Relaxed structures from a DFT study of interstitial Hf near the interface of monoclinic HfO2(001) on amorphous SiO2

They can include metastable forms and reference structures, such as a clean host or a free molecule. Learned potentials proposed many of the starting structures, and made any amorphous part.

A periodic cell (Hf51O178Si39, charge +4), relaxed in r2SCAN:
268
Lattice="11.4649 0 0 0.1224 11.5557 0 0 0 26.6217" pbc="T T T"
O 3.093 8.613 0.087
O 10.384 1.889 0.178
O 0.444 4.122 0.186
O 8.808 7.723 0.209
O 1.492 6.693 0.333
O 0.66 9.146 0.449
O 7.444 0.449 0.48
O 2.883 2.346 0.542
O 3.995 11.145 0.466
O 5.777 6.38 0.823
Hf 5.944 11.004 0.87
Hf 3.769 6.624 0.959
O 1.46 0.199 1.103
Hf 7.31 4.275 1.119
Hf 0.793 2.214 1.151
Hf 10.237 9.008 1.178
Hf 9.102 0.746 1.403
Hf 2.655 9.948 1.632
Hf 4.404 2.954 1.705
Hf 0.386 5.552 1.721
Hf 7.106 7.576 1.671
O 8.225 2.676 1.794
O 3.591 4.829 1.863
O 10.729 7.187 1.938
O 6.159 9.345 1.896
O 5.405 1.231 2.359
O 10.2 10.595 2.447
O 7.884 5.787 2.482
O 1.04 3.632 2.598
O 3.432 8.133 2.563
O 11 1.534 2.702
O 6.095 3.853 2.776
O 8.731 8.49 2.779
O 1.744 6.166 3.002
O 4.036 10.646 2.952
O 8.121 0.411 3.23
O 10.477 4.996 3.225
O 1.325 9.659 3.198
O 6.068 7.33 3.443
O 3.504 2.677 3.452
Hf 7.183 2.185 3.714
Hf 9.589 6.786 3.783
Hf 0.352 11.419 3.79
Hf 2.637 4.527 3.904
Hf 5.003 9.065 3.855
Hf 4.054 0.797 4.178
Hf 10.933 3.22 4.198
Hf 1.85 7.859 4.214
Hf 8.706 10.155 4.186
Hf 6.385 5.485 4.267
O 1.998 0.579 4.39
O 8.927 2.872 4.482
O 6.739 9.854 4.513
O 4.385 5.24 4.561
O 11.3 7.475 4.562
O 5.948 1.183 5.056
O 8.31 5.803 5.145
O 10.617 10.434 5.087
O 1.361 3.502 5.189
O 3.736 8.107 5.201
O 11.223 1.336 5.358
O 6.689 3.635 5.375
O 9.032 8.271 5.415
O 4.491 10.565 5.439
O 2.131 5.969 5.505
O 1.433 8.892 5.932
O 8.349 11.188 5.941
O 3.663 1.831 5.993
O 10.558 4.264 5.957
O 6.03 6.469 6.069
Hf 1.65 1.611 6.382
Hf 8.555 3.931 6.411
Hf 10.911 8.501 6.423
Hf 6.354 10.829 6.411
Hf 3.998 6.223 6.488
Hf 9.956 0.312 6.812
Hf 5.38 2.616 6.802
Hf 3.183 9.536 6.844
Hf 0.825 4.938 6.896
Hf 7.771 7.227 6.865
O 6.778 8.998 7.145
O 2.199 11.318 7.084
O 9.046 2.133 7.177
O 4.438 4.399 7.189
O 11.387 6.746 7.27
O 6.274 0.918 7.709
O 10.936 10.153 7.689
O 1.712 3.208 7.767
O 8.639 5.519 7.799
O 4.069 7.831 7.823
O 0.158 1.165 7.988
O 7.068 3.5 8.024
O 4.844 10.393 8.011
O 2.513 5.779 8.114
O 9.411 8.076 8.066
O 2.054 9.173 8.549
O 4.348 2.317 8.589
O 9.001 11.536 8.56
O 11.203 4.594 8.661
O 6.735 6.923 8.721
Hf 7.969 1.775 8.993
Hf 5.73 8.695 9.041
Hf 1.151 10.997 8.957
Hf 3.392 4.091 9.077
Hf 10.286 6.418 9.148
Hf 4.754 0.49 9.379
Hf 9.432 9.711 9.442
Hf 0.209 2.783 9.459
Hf 7.146 5.098 9.518
Hf 2.558 7.444 9.555
O 2.759 0.151 9.721
O 7.437 9.474 9.756
O 9.687 2.338 9.93
O 5.145 4.774 9.931
O 0.586 6.987 9.985
O 6.644 0.765 10.322
O 11.322 10.034 10.262
O 2.076 3.087 10.36
O 9.027 5.3 10.447
O 4.503 7.636 10.448
O 0.513 0.898 10.587
O 7.394 3.206 10.596
O 5.193 10.148 10.592
O 2.896 5.517 10.725
O 9.737 7.87 10.727
O 4.365 1.552 11.122
O 2.188 8.757 11.155
O 9.023 10.878 11.181
O 11.305 3.773 11.313
O 6.764 6.002 11.542
Hf 2.359 1.131 11.604
Hf 9.27 3.547 11.681
Hf 4.756 5.823 11.738
Hf 7.106 10.412 11.675
Hf 0.17 8.199 11.761
Hf 6.171 2.131 11.883
Hf 10.797 11.473 11.901
Hf 3.927 9.389 11.993
Hf 1.598 4.516 12.123
Hf 8.431 6.956 12.413
O 7.534 8.678 12.357
O 3.093 11.067 12.407
O 5.043 3.785 12.603
O 1.508 6.829 12.659
O 11.063 9.775 12.77
O 9.687 1.597 12.863
O 2.576 2.815 12.903
O 7.267 0.61 12.956
O 4.082 7.598 13.044
O 7.657 3.014 13.112
O 10.5 7.03 13.143
O 0.763 0.629 13.169
O 9.384 4.891 13.154
O 5.523 10.445 13.179
O 3.308 5.309 13.383
Si 4.016 3.014 13.646
O 4.814 1.518 13.659
Si 8.302 1.654 13.732
O 0.488 4.717 13.706
Si 2.768 6.824 13.674
Si 10.631 5.58 13.959
O 1.687 9.841 14.316
Si 5.218 11.545 14.338
O 8.008 6.913 14.354
Si 0.916 11.302 14.52
O 2.392 7.424 15.129
O 10.873 11.04 15.107
O 3.823 3.337 15.178
O 4.012 10.953 15.198
O 8.257 1.667 15.355
O 9.039 9.09 15.445
O 6.183 0.274 15.486
O 10.505 5.596 15.556
Si 1.667 8.809 15.582
O 1.622 0.466 15.732
Si 8.164 7.733 15.721
O 0.108 8.618 15.923
Si 10.398 9.747 15.986
Si 6.921 1.445 16.307
O 6.736 8.186 16.306
O 6.063 2.834 16.442
Si 2.947 11.136 16.381
Si 4.632 3.618 16.54
O 4.666 5.233 16.661
O 2.411 9.642 16.778
O 8.825 6.88 16.957
Si 10.155 5.975 17.074
O 4.494 7.829 17.446
O 10.204 10.232 17.508
O 3.443 0.369 17.647
O 3.721 3.024 17.738
Si 4.017 6.296 17.718
Si 5.981 8.464 17.688
O 7.169 0.878 17.811
O 2.413 6.222 17.824
O 11.325 6.847 17.785
O 10.037 4.654 18.043
O 6.162 10.04 18.025
Si 3.091 1.733 18.441
O 1.502 1.825 18.67
Si 1.112 6.503 18.734
Si 7.019 11.165 18.804
O 6.524 7.719 19.031
O 4.631 5.821 19.136
Si 10.072 10.61 19.052
O 10.752 0.429 19.349
O 8.473 10.719 19.395
Si 10.707 4.439 19.52
O 0.677 5.198 19.597
O 1.392 7.756 19.723
Si 0.34 1.565 19.764
Si 5.916 6.471 19.845
O 3.803 1.635 19.907
O 7.086 5.355 19.937
O 10.958 2.908 19.959
O 10.829 9.502 19.981
O 5.911 0.013 20.08
O 9.69 5.054 20.621
Si 0.771 8.961 20.562
O 1.934 10.163 20.608
Si 4.882 0.958 20.836
Si 8.181 5.188 21.109
O 1.144 1.118 21.16
O 5.318 6.934 21.304
Si 1.996 11.352 21.69
O 5.71 1.898 21.835
O 7.739 3.82 21.917
O 5.147 4.388 21.983
O 8.046 6.55 21.991
O 3.654 0.26 22.058
O 0.519 8.512 22.118
Si 6.285 3.322 22.386
Si 4.934 5.917 22.492
O 1.329 10.778 23.047
O 3.439 6.004 23.091
Si 7.347 7.092 23.338
O 6.876 8.631 23.428
O 5.841 10.994 23.396
Si 0.646 9.334 23.493
Si 4.318 0.109 23.672
O 6.037 6.183 23.674
O 6.349 3.134 24.01
O 10.714 9.727 24.204
Si 6.81 9.997 24.28
O 8.271 10.662 24.259
O 10.081 0.782 24.434
O 8.509 6.898 24.422
O 1.438 5.024 24.494
Si 3.045 5.279 24.485
O 3.294 10.97 24.502
O 10.713 3.455 24.62
O 3.808 3.835 24.606
O 1.409 8.4 24.609
O 4.476 1.438 24.758
Si 9.732 10.828 24.856
Si 5.112 2.999 25.012
Si 10.844 1.945 25.209
Si 0.095 4.684 25.296
O 0.962 1.641 25.454
O 10.677 6.041 25.588
O 3.618 6.127 25.703
Si 9.102 6.443 25.801
O 6.231 9.95 25.784
Hf 2.671 0.684 25.972
Si 1.613 8.136 26.192
O 8.414 5.122 26.395
O 9.778 10.633 26.494
O 5.652 3.264 26.559

A periodic cell (Hf51O178Si39, charge +3, net moment 1 μB), relaxed in r2SCAN:
268
Lattice="11.4649 0 0 0.1224 11.5557 0 0 0 26.6217" pbc="T T T"
O 0.516 4.067 0.045
O 10.467 1.777 0.102
O 7.832 8.835 0.071
O 1.242 6.731 0.193
O 9.657 5.261 0.498
O 0.606 9.297 0.492
O 7.381 0.228 0.612
O 2.842 2.351 0.704
O 5.415 6.969 0.693
Hf 3.489 6.738 0.941
Hf 9.991 9.007 0.992
Hf 5.654 11.469 1.034
Hf 7.776 4.491 1.118
Hf 0.791 2.195 1.184
Hf 9.113 0.753 1.381
Hf 2.396 10.063 1.549
Hf 4.547 3.181 1.598
Hf 0.149 5.551 1.597
O 1.244 0.281 1.696
O 8.309 2.726 1.7
Hf 6.815 7.902 1.65
O 3.656 4.931 1.856
O 5.876 9.666 1.854
O 10.65 7.334 1.966
O 5.473 1.436 2.389
O 7.764 6.1 2.362
O 10.125 10.679 2.377
O 0.949 3.736 2.538
O 3.291 8.341 2.506
O 10.826 1.712 2.695
O 6.283 4.018 2.663
O 8.606 8.637 2.677
O 3.941 10.984 2.681
O 1.69 6.264 2.802
O 8.12 0.569 3.245
O 10.361 5.104 3.21
O 1.28 9.738 3.242
O 3.594 2.864 3.341
O 5.893 7.543 3.453
Hf 0.21 0.001 3.655
Hf 7.165 2.324 3.697
Hf 9.515 6.961 3.708
Hf 2.579 4.652 3.792
Hf 4.848 9.307 3.75
Hf 3.958 0.998 4.143
Hf 1.771 7.926 4.147
Hf 8.665 10.286 4.102
Hf 10.883 3.33 4.159
Hf 6.313 5.66 4.184
O 1.942 0.763 4.389
O 6.645 10.021 4.418
O 8.871 3.037 4.451
O 4.328 5.366 4.487
O 11.235 7.55 4.539
O 5.889 1.326 5.021
O 10.56 10.554 5.01
O 1.323 3.62 5.118
O 8.23 5.926 5.06
O 3.659 8.242 5.129
O 11.16 1.463 5.311
O 6.612 3.78 5.317
O 8.961 8.392 5.337
O 4.374 10.72 5.312
O 2.069 6.074 5.402
O 3.598 1.988 5.947
O 10.506 4.368 5.935
O 1.367 8.959 5.9
O 8.284 11.278 5.897
O 5.968 6.579 6.022
Hf 1.575 1.723 6.333
Hf 8.494 4.054 6.35
Hf 6.289 10.948 6.315
Hf 3.939 6.342 6.407
Hf 10.85 8.611 6.359
Hf 9.904 0.409 6.726
Hf 5.336 2.745 6.747
Hf 0.769 5.053 6.834
Hf 7.709 7.345 6.795
Hf 3.105 9.639 6.771
O 2.134 11.426 7.025
O 8.964 2.228 7.096
O 4.379 4.521 7.131
O 6.72 9.118 7.075
O 11.327 6.853 7.223
O 6.218 1.026 7.644
O 10.888 10.263 7.626
O 1.659 3.326 7.719
O 8.583 5.641 7.729
O 4.014 7.942 7.753
O 0.098 1.275 7.938
O 4.782 10.507 7.914
O 7.016 3.616 7.963
O 2.454 5.896 8.037
O 9.352 8.185 8.013
O 8.829 0.073 8.504
O 4.308 2.434 8.546
O 2.01 9.285 8.5
O 11.159 4.699 8.611
O 6.678 7.03 8.657
Hf 7.915 1.867 8.916
Hf 1.091 11.103 8.899
Hf 3.335 4.202 9.009
Hf 5.672 8.801 8.961
Hf 10.229 6.514 9.091
Hf 4.702 0.588 9.307
Hf 0.166 2.885 9.402
Hf 9.382 9.818 9.383
Hf 7.1 5.204 9.451
Hf 2.499 7.543 9.49
O 2.704 0.263 9.653
O 7.391 9.537 9.718
O 9.639 2.435 9.847
O 5.099 4.889 9.862
O 0.534 7.077 9.927
O 6.599 0.843 10.249
O 11.27 10.126 10.2
O 2.038 3.178 10.312
O 8.979 5.357 10.358
O 4.449 7.736 10.383
O 0.463 0.99 10.55
O 7.334 3.292 10.524
O 5.137 10.237 10.512
O 2.843 5.609 10.653
O 9.691 7.92 10.713
O 4.32 1.613 11.075
O 2.123 8.82 11.11
O 8.981 10.948 11.137
O 11.259 3.858 11.257
O 6.729 6.108 11.502
Hf 2.315 1.216 11.557
Hf 9.216 3.618 11.596
Hf 7.061 10.475 11.617
Hf 4.717 5.912 11.665
Hf 0.116 8.234 11.731
Hf 6.131 2.199 11.812
Hf 3.872 9.462 11.918
Hf 10.767 11.53 11.86
Hf 1.56 4.591 12.068
O 3.021 11.131 12.328
Hf 8.389 7.038 12.431
O 7.507 8.768 12.37
O 5.014 3.867 12.503
O 1.465 6.873 12.604
O 11.022 9.82 12.711
O 9.65 1.661 12.781
O 7.224 0.67 12.876
O 2.554 2.894 12.868
O 7.62 3.071 13.044
O 4.026 7.684 12.99
O 9.334 4.958 13.066
O 5.45 10.524 13.099
O 0.723 0.674 13.155
O 10.465 7.079 13.183
O 3.283 5.383 13.303
O 4.801 1.613 13.615
Si 4.008 3.118 13.582
Si 2.727 6.887 13.62
Si 8.267 1.705 13.652
O 0.452 4.772 13.658
Si 10.568 5.583 13.94
Si 5.05 0.065 14.27
O 1.638 9.867 14.284
O 8.008 6.935 14.383
Si 0.869 11.33 14.498
O 10.809 11.053 15.03
O 3.901 3.522 15.099
O 2.338 7.444 15.086
O 3.937 11.099 15.124
O 8.239 1.679 15.271
O 6.18 0.25 15.394
O 10.359 5.38 15.526
O 8.992 9.105 15.473
Si 1.642 8.84 15.558
O 1.535 0.455 15.76
Si 8.21 7.699 15.782
O 11.553 8.673 15.951
Si 10.36 9.789 15.963
Si 6.928 1.398 16.241
O 6.046 2.76 16.416
Si 2.922 11.174 16.367
Si 4.659 3.606 16.517
O 6.785 7.981 16.466
O 2.463 9.641 16.718
O 4.847 5.185 16.804
O 9.008 6.912 16.983
Si 10.222 5.852 17.064
O 0.126 6.563 17.55
O 10.177 10.342 17.453
O 3.445 0.361 17.643
O 3.624 3.006 17.593
O 7.23 0.809 17.714
O 4.567 7.741 17.657
Si 6.056 8.385 17.832
Si 4.198 6.178 17.915
O 2.614 5.995 18.03
O 6.24 9.976 17.982
O 9.993 4.664 18.188
Si 3.146 1.741 18.456
Si 1.203 6.329 18.719
O 1.565 1.774 18.766
Si 7.049 11.142 18.76
Si 10.066 10.578 19.027
O 6.599 7.748 19.248
O 4.892 5.724 19.313
O 10.806 0.333 19.403
O 8.486 10.709 19.387
Si 10.719 4.352 19.633
O 0.688 5.106 19.647
O 1.332 7.648 19.633
Si 0.393 1.466 19.841
O 4.037 1.794 19.806
O 10.723 9.331 19.841
O 10.976 2.804 19.991
O 6.063 11.534 19.982
Si 6.096 6.463 20.079
O 7.342 5.473 20.3
Si 0.683 8.861 20.44
O 1.768 10.075 20.423
Si 4.822 0.792 20.794
O 9.814 4.906 20.873
O 1.163 0.976 21.219
Si 8.332 4.958 21.456
Si 2.155 11.185 21.535
O 3.764 11.452 21.497
O 5.459 6.783 21.573
O 5.699 1.607 21.91
O 7.814 3.473 21.94
O 0.465 8.442 22.01
O 5.299 4.134 22.059
Si 6.357 2.967 22.433
Si 5.027 5.628 22.601
O 8.238 6.033 22.711
O 1.664 10.56 22.994
O 3.514 5.631 23.152
Si 0.672 9.297 23.352
O 5.932 5.761 23.964
Si 7.366 6.492 23.989
O 10.716 9.782 23.951
O 6.523 2.812 24.088
O 3.923 0.224 24.229
O 7.104 8.075 24.216
O 10.038 0.686 24.314
O 10.857 3.105 24.449
O 1.692 4.295 24.357
Si 3.165 4.908 24.544
O 8.203 10.396 24.491
O 1.281 8.373 24.553
O 4.047 3.428 24.812
O 10.831 5.636 24.778
Si 9.751 10.744 24.784
Si 0.249 4.327 25.063
Si 4.237 10.403 25.077
Si 10.955 1.675 25.154
Si 7.263 9.321 25.233
O 8.144 5.947 25.33
O 1.097 1.381 25.45
Si 5.618 3.057 25.361
Hf 3.097 1.518 25.474
O 5.809 10.091 25.558
O 3.467 5.776 25.811
Si 9.698 6.221 25.77
O 10.062 7.747 26.008
Si 1.367 8.207 26.145
O 5.133 1.772 26.281
O 9.905 10.735 26.411
O 6.141 4.016 26.564
O 2.913 8.625 26.596
O 3.701 11.153 26.562

A periodic cell (Hf51O178Si39, charge +2), relaxed in r2SCAN:
268
Lattice="11.4649 0 0 0.1224 11.5557 0 0 0 26.6217" pbc="T T T"
O 3.712 11.004 0.013
O 0.536 4.105 0.054
O 7.896 8.761 0.123
O 10.371 1.898 0.15
O 6.195 4.031 0.277
O 1.261 6.818 0.269
O 9.657 5.312 0.51
O 0.651 9.337 0.53
O 7.395 0.194 0.59
O 2.773 2.336 0.602
O 5.37 7.057 0.723
Hf 3.463 6.71 0.971
Hf 9.98 9.011 1.021
Hf 5.678 11.457 1.015
Hf 0.749 2.234 1.188
Hf 7.78 4.439 1.242
Hf 9.09 0.753 1.421
Hf 4.689 3.198 1.361
Hf 0.123 5.57 1.606
Hf 2.363 10.088 1.638
O 1.246 0.31 1.721
O 3.644 4.888 1.746
Hf 6.797 7.893 1.7
O 8.301 2.648 1.841
O 5.924 9.697 1.944
O 10.659 7.361 2.015
O 5.488 1.446 2.338
O 7.739 6.13 2.443
O 10.139 10.679 2.414
O 0.911 3.749 2.54
O 3.249 8.349 2.486
O 10.82 1.712 2.729
O 8.608 8.647 2.718
O 3.929 10.988 2.722
O 6.299 3.998 2.817
O 1.714 6.239 2.805
O 3.598 2.855 3.249
O 10.328 5.103 3.213
O 8.086 0.516 3.27
O 1.263 9.746 3.307
O 5.853 7.536 3.493
Hf 0.188 0.017 3.691
Hf 7.165 2.307 3.733
Hf 2.615 4.587 3.741
Hf 9.492 6.962 3.733
Hf 4.85 9.324 3.777
Hf 3.947 1.059 4.094
Hf 8.656 10.276 4.133
Hf 10.87 3.338 4.173
Hf 6.313 5.647 4.205
Hf 1.76 7.892 4.162
O 1.934 0.773 4.403
O 8.871 3.016 4.514
O 4.318 5.359 4.487
O 6.643 9.986 4.483
O 11.228 7.53 4.571
O 5.857 1.31 5.029
O 10.548 10.554 5.048
O 1.32 3.617 5.104
O 8.226 5.92 5.109
O 3.641 8.232 5.131
O 11.152 1.462 5.336
O 4.363 10.713 5.337
O 6.618 3.769 5.393
O 2.061 6.067 5.413
O 8.955 8.381 5.371
O 3.587 2.026 5.929
O 1.36 8.942 5.924
O 8.27 11.29 5.927
O 10.506 4.376 5.951
O 5.955 6.572 6.057
Hf 1.578 1.725 6.33
Hf 6.268 10.946 6.331
Hf 8.49 4.049 6.385
Hf 3.927 6.338 6.406
Hf 10.847 8.605 6.377
Hf 9.894 0.407 6.745
Hf 5.324 2.741 6.754
Hf 0.771 5.055 6.825
Hf 7.696 7.337 6.817
Hf 3.098 9.639 6.766
O 2.131 11.428 7.036
O 8.974 2.231 7.14
O 4.37 4.521 7.148
O 6.714 9.114 7.106
O 11.322 6.849 7.247
O 10.88 10.261 7.649
O 6.21 1.032 7.664
O 1.649 3.334 7.719
O 8.578 5.64 7.773
O 4.005 7.943 7.76
O 4.774 10.508 7.934
O 0.096 1.275 7.954
O 7.014 3.612 8.005
O 2.447 5.9 8.049
O 9.348 8.181 8.033
O 8.824 0.072 8.527
O 2.005 9.287 8.512
O 4.283 2.424 8.551
O 11.151 4.697 8.626
O 6.669 7.027 8.688
Hf 7.911 1.866 8.938
Hf 1.087 11.102 8.904
Hf 3.327 4.201 9.01
Hf 5.665 8.8 8.97
Hf 10.227 6.51 9.101
Hf 4.698 0.588 9.315
Hf 0.157 2.885 9.402
Hf 9.377 9.814 9.389
Hf 7.094 5.2 9.472
Hf 2.495 7.546 9.487
O 2.702 0.252 9.669
O 7.385 9.537 9.73
O 9.635 2.431 9.877
O 5.091 4.88 9.877
O 0.531 7.083 9.937
O 11.265 10.123 10.214
O 6.591 0.839 10.268
O 2.027 3.174 10.312
O 8.97 5.376 10.409
O 4.437 7.73 10.396
O 5.133 10.232 10.525
O 0.457 0.987 10.553
O 7.334 3.289 10.553
O 2.835 5.604 10.658
O 9.688 7.929 10.717
O 4.315 1.618 11.082
O 2.119 8.833 11.115
O 8.971 10.949 11.148
O 11.255 3.857 11.269
O 6.713 6.1 11.518
Hf 2.308 1.211 11.554
Hf 9.215 3.615 11.621
Hf 7.058 10.464 11.627
Hf 4.704 5.91 11.67
Hf 0.117 8.249 11.729
Hf 6.126 2.193 11.826
Hf 3.864 9.463 11.927
Hf 10.755 11.535 11.859
Hf 1.555 4.591 12.062
Hf 8.4 7.023 12.397
O 7.509 8.751 12.365
O 3.028 11.139 12.351
O 5.003 3.857 12.517
O 1.463 6.884 12.601
O 11.009 9.829 12.721
O 9.641 1.661 12.804
O 7.217 0.667 12.894
O 2.539 2.89 12.86
O 4.018 7.694 13.008
O 0.715 0.676 13.145
O 7.609 3.071 13.066
O 9.348 4.938 13.101
O 5.459 10.512 13.107
O 10.472 7.073 13.158
O 3.277 5.389 13.307
O 4.778 1.595 13.619
Si 3.99 3.099 13.577
Si 2.717 6.89 13.624
Si 8.256 1.705 13.671
O 0.466 4.777 13.665
Si 10.585 5.595 13.943
Si 5.04 0.051 14.273
O 1.619 9.861 14.279
O 8.041 6.921 14.356
Si 0.859 11.33 14.484
O 10.801 11.073 15.035
O 3.855 3.496 15.092
O 2.311 7.441 15.091
O 3.937 11.036 15.115
O 8.221 1.684 15.291
O 6.151 0.271 15.409
O 8.962 9.133 15.439
O 10.417 5.447 15.538
Si 1.609 8.836 15.554
O 1.546 0.461 15.727
Si 8.211 7.707 15.742
O 11.514 8.679 15.929
Si 10.33 9.804 15.949
Si 6.898 1.422 16.252
Si 2.912 11.16 16.345
O 6.02 2.79 16.407
O 6.764 7.945 16.393
Si 4.622 3.623 16.5
O 4.782 5.212 16.738
O 2.417 9.643 16.72
O 9.015 6.96 16.965
Si 10.243 5.92 17.07
O 10.133 10.344 17.442
O 3.443 0.37 17.598
O 3.598 3.027 17.586
O 0.121 6.653 17.601
O 4.566 7.771 17.616
O 7.186 0.844 17.732
Si 6.069 8.387 17.766
Si 4.194 6.21 17.88
O 6.29 9.974 17.872
O 2.611 6.069 18.049
O 10.013 4.713 18.167
Si 3.113 1.741 18.415
O 1.527 1.761 18.693
Si 7.016 11.135 18.734
Si 1.208 6.386 18.757
Si 10.037 10.598 19.017
O 4.943 5.725 19.232
O 6.626 7.761 19.175
O 10.773 0.357 19.379
O 8.455 10.732 19.383
Si 10.736 4.384 19.608
O 0.713 5.12 19.633
O 1.323 7.677 19.714
Si 0.374 1.486 19.799
O 3.98 1.767 19.769
O 10.721 9.366 19.828
O 10.965 2.827 19.934
O 5.948 11.426 19.913
Si 6.13 6.476 20.017
O 7.387 5.499 20.237
Si 0.669 8.92 20.477
O 1.767 10.123 20.467
Si 4.8 0.788 20.748
O 9.848 4.94 20.848
O 1.153 1.033 21.175
Si 8.363 5.019 21.424
O 5.481 6.81 21.488
Si 2.143 11.262 21.563
O 3.755 11.518 21.563
O 5.805 1.651 21.68
O 7.834 3.555 21.945
O 5.292 4.168 21.965
O 0.401 8.556 22.049
Si 6.361 3.002 22.331
Si 5.055 5.663 22.542
O 8.305 6.134 22.63
O 1.597 10.691 23.027
O 3.556 5.737 23.104
Si 0.598 9.427 23.382
O 6.008 5.797 23.856
Si 7.426 6.527 23.929
O 6.376 2.698 23.953
O 10.636 9.924 23.961
O 3.89 1.558 24.085
O 7.144 8.099 24.202
O 9.817 0.796 24.4
O 10.952 3.124 24.445
O 1.759 4.453 24.381
Si 3.231 5.105 24.562
O 1.207 8.481 24.569
O 8.09 10.426 24.627
Si 5.029 2.516 24.785
O 10.873 5.662 24.792
Si 9.64 10.818 24.846
O 4.217 3.89 25.034
Si 0.323 4.371 25.058
Si 10.837 1.723 25.199
O 8.215 6.003 25.25
Si 7.222 9.254 25.319
Si 4.032 9.719 25.319
O 0.906 1.208 25.521
Hf 2.881 1.094 25.669
O 3.379 6.197 25.692
Si 9.729 6.248 25.77
O 5.712 9.801 25.776
O 10.16 7.767 26.033
Si 1.341 8.247 26.141
O 5.05 1.724 26.264
O 2.971 8.717 26.494
O 9.914 10.762 26.455
